Relaxed surfaces of Ti4PtTe8 (P-3m1)

Miller indices refer to the conventional cell with roughly a = 7.6 Å, c = 6.4 Å. A slab's termination, or an adsorbate's site, needn't be the most stable one. Unless it was free, the lattice is the bulk crystal's, which may come from another functional.

A (0001) slab with Cl added as an adsorbate (1 Cl, 4 Pt, 32 Te and 16 Ti atoms), relaxed in RPBE with the first 27 atoms held:
53
Lattice="7.7679 0 0 0 13.4544 0 0 0 28.1203" pbc="T T F"
Pt 0 13.154 7.251
Te 0 10.601 7.423
Te 2.063 1.368 7.61
Te 5.705 1.368 7.61
Te 1.977 7.633 7.735
Te 5.791 7.633 7.735
Te 0 4.479 7.795
Te 3.884 4.558 7.771
Te 3.884 11.24 8.147
Ti 3.884 0.356 9.408
Ti 1.84 9.766 9.403
Ti 5.928 9.766 9.403
Ti 1.995 3.471 9.519
Ti 5.773 3.471 9.519
Ti 0 6.654 9.523
Ti 0 0.285 9.585
Ti 3.884 6.672 9.601
Te 1.918 12.314 10.924
Te 5.85 12.314 10.924
Te 3.884 2.312 11.238
Te 0 8.919 11.238
Te 3.884 8.96 11.198
Te 0 2.428 11.261
Te 1.898 5.607 11.298
Te 5.869 5.607 11.298
Pt 0 13.374 12.682
Pt 3.884 6.809 12.952
Te 3.884 11.255 14.33
Te 1.981 1.126 14.355
Te 5.785 1.127 14.356
Te 7.765 4.415 14.425
Te 0.001 11.201 14.406
Te 3.882 4.442 14.524
Te 1.941 7.838 14.656
Te 5.825 7.837 14.657
Ti 7.767 0.007 16.04
Ti 3.883 0.034 16.106
Ti 1.886 3.265 16.151
Ti 5.877 3.264 16.151
Ti 7.767 6.425 16.219
Ti 2.079 10.313 16.161
Ti 5.695 10.314 16.159
Ti 3.88 6.64 16.27
Te 0 8.968 17.487
Te 3.882 2.202 17.839
Te 7.765 2.14 17.88
Te 1.921 12.447 17.862
Te 5.847 12.447 17.862
Te 1.82 5.391 18.019
Te 5.942 5.395 18.021
Te 3.886 9.274 17.973
Pt 3.884 6.786 18.909
Cl 3.811 7.117 21.24

A (0001) slab (4 Pt, 32 Te and 16 Ti atoms), relaxed in RPBE with the first 27 atoms held:
52
Lattice="7.7679 0 0 0 13.4544 0 0 0 28.1203" pbc="T T F"
Pt 0 13.154 7.251
Te 0 10.601 7.423
Te 2.063 1.368 7.61
Te 5.705 1.368 7.61
Te 1.977 7.633 7.735
Te 5.791 7.633 7.735
Te 0 4.479 7.795
Te 3.884 4.558 7.771
Te 3.884 11.24 8.147
Ti 3.884 0.356 9.408
Ti 1.84 9.766 9.403
Ti 5.928 9.766 9.403
Ti 1.995 3.471 9.519
Ti 5.773 3.471 9.519
Ti 0 6.654 9.523
Ti 0 0.285 9.585
Ti 3.884 6.672 9.601
Te 1.918 12.314 10.924
Te 5.85 12.314 10.924
Te 3.884 2.312 11.238
Te 0 8.919 11.238
Te 3.884 8.96 11.198
Te 0 2.428 11.261
Te 1.898 5.607 11.298
Te 5.869 5.607 11.298
Pt 0 13.374 12.682
Pt 3.884 6.809 12.952
Te 1.981 1.131 14.337
Te 5.779 1.129 14.337
Te 3.88 4.308 14.373
Te 7.763 4.431 14.399
Te 7.762 11.225 14.442
Te 3.878 11.267 14.406
Te 1.968 7.874 14.712
Te 5.793 7.876 14.715
Ti 7.763 0.063 16.027
Ti 3.879 0.081 16.111
Ti 1.884 3.273 16.115
Ti 5.874 3.272 16.115
Ti 3.88 6.447 16.063
Ti 7.763 6.396 16.223
Ti 2.033 10.414 16.239
Ti 5.722 10.416 16.241
Te 7.762 8.954 17.516
Te 3.879 2.258 17.835
Te 7.763 2.179 17.859
Te 1.9 12.559 17.897
Te 5.858 12.561 17.897
Te 1.819 5.375 18.022
Te 5.939 5.375 18.023
Te 3.877 9.599 18.226
Pt 3.879 7.048 18.396
